Relaxed structures: Fm-3m Al(111) on F-43m NiMnSb(111)

7 cells of Al(111) on 3 of NiMnSb(111), with [2-31] along [2-1-1]; the film is strained by −3.5% and −3.5% in the plane and +2.8% along its normal. The learned potential PET-MAD placed the film on the substrate, for up to three pairs of terminations. DFT then relaxed up to 6 Å on each side of the interface, with the rest of the substrate held and the rest of the film rigid, and the same atoms of each slab alone.

The interface (Al42Mn12Ni12Sb12), relaxed in r2SCAN+rVV10:
78
Lattice="0 7.185 0 -6.2224 -3.5925 0 0 0 40.32" pbc="T T F"
Sb -2.074 -1.198 7.151
Sb -4.148 2.395 7.151
Sb 0 2.395 7.151
Ni -4.148 -2.395 7.998
Ni -2.074 1.198 7.998
Ni 0 4.79 7.998
Mn -4.148 0 8.845
Mn 0 0 8.845
Mn -2.074 3.593 8.845
Sb -4.148 -2.395 10.538
Sb -2.074 1.198 10.538
Sb 0 4.79 10.538
Ni -4.148 0 11.385
Ni 0 0 11.385
Ni -2.074 3.593 11.385
Mn -2.074 -1.198 12.232
Mn -4.148 2.395 12.232
Mn 0 2.395 12.232
Sb -4.148 0 13.925
Sb 0 0 13.925
Sb -2.074 3.593 13.925
Ni -4.149 2.396 14.773
Ni 0 2.395 14.782
Ni -2.073 5.987 14.804
Mn -2.075 1.193 15.628
Mn -4.143 4.791 15.63
Mn 0 4.792 15.631
Sb -4.151 2.397 17.313
Sb -0.002 2.395 17.327
Sb -2.076 -1.196 17.375
Ni -6.186 1.201 18.216
Ni -2.098 1.23 18.209
Ni -4.163 4.758 18.214
Mn -4.146 -0.066 18.984
Mn -0.06 0.034 18.988
Mn -2.016 3.628 18.988
Al -5.531 1.477 20.596
Al -2.649 1.655 20.593
Al -4.257 4.062 20.593
Al -6.22 -1.196 20.985
Al -3.594 -0.649 21.513
Al -0.841 -0.149 21.51
Al -1.783 4.395 21.514
Al -4.135 2.396 23.005
Al -5.876 -2.727 23.689
Al -5.056 -0.136 23.694
Al -2.395 0.375 23.742
Al -1.484 2.867 23.686
Al -3.259 4.918 23.742
Al -0.538 5.492 23.733
Al -4.722 -1.719 26.06
Al -3.833 0.847 26.06
Al -1.167 1.36 26.06
Al -5.611 2.9 26.06
Al -2.945 3.413 26.06
Al -0.278 3.926 26.06
Al -2.056 5.979 26.06
Al -6.204 -1.206 28.419
Al -3.537 -0.693 28.419
Al -0.87 -0.179 28.419
Al -5.315 1.36 28.419
Al -2.648 1.873 28.419
Al -4.426 3.926 28.419
Al -1.759 4.44 28.419
Al -5.905 -2.748 30.782
Al -5.016 -0.183 30.782
Al -2.349 0.331 30.782
Al -4.127 2.384 30.782
Al -1.46 2.897 30.782
Al -3.238 4.95 30.782
Al -0.571 5.463 30.782
Al -4.715 -1.72 33.155
Al -3.826 0.847 33.155
Al -1.159 1.36 33.155
Al -5.604 2.899 33.155
Al -2.937 3.413 33.155
Al -0.27 3.926 33.155
Al -2.048 5.979 33.155

The strained slab of Fm-3m Al(111) alone (Al42), relaxed in r2SCAN+rVV10:
42
Lattice="0 7.185 0 -6.2224 -3.5925 0 0 0 25.6" pbc="T T F"
Al -6.211 -1.202 6.888
Al -3.545 -0.689 6.888
Al -0.877 -0.175 6.888
Al -5.322 1.364 6.887
Al -2.656 1.877 6.887
Al -4.433 3.93 6.887
Al -1.766 4.443 6.888
Al -5.91 -2.732 9.257
Al -5.021 -0.167 9.257
Al -2.354 0.346 9.257
Al -4.132 2.399 9.257
Al -1.465 2.912 9.256
Al -3.243 4.966 9.257
Al -0.577 5.479 9.257
Al -4.728 -1.703 11.618
Al -2.061 -1.19 11.618
Al -3.839 0.863 11.618
Al -1.172 1.376 11.618
Al -5.617 2.916 11.618
Al -2.95 3.429 11.618
Al -0.283 3.942 11.618
Al -6.209 -1.19 13.977
Al -3.543 -0.677 13.977
Al -0.876 -0.164 13.977
Al -5.32 1.376 13.977
Al -2.654 1.889 13.977
Al -4.431 3.942 13.977
Al -1.765 4.455 13.977
Al -5.91 -2.733 16.34
Al -5.021 -0.167 16.34
Al -2.355 0.347 16.34
Al -4.132 2.399 16.34
Al -1.466 2.912 16.34
Al -3.244 4.965 16.34
Al -0.577 5.479 16.34
Al -4.72 -1.704 18.713
Al -3.831 0.862 18.713
Al -1.165 1.376 18.713
Al -5.609 2.915 18.713
Al -2.942 3.428 18.713
Al -0.276 3.942 18.713
Al -2.053 5.994 18.713
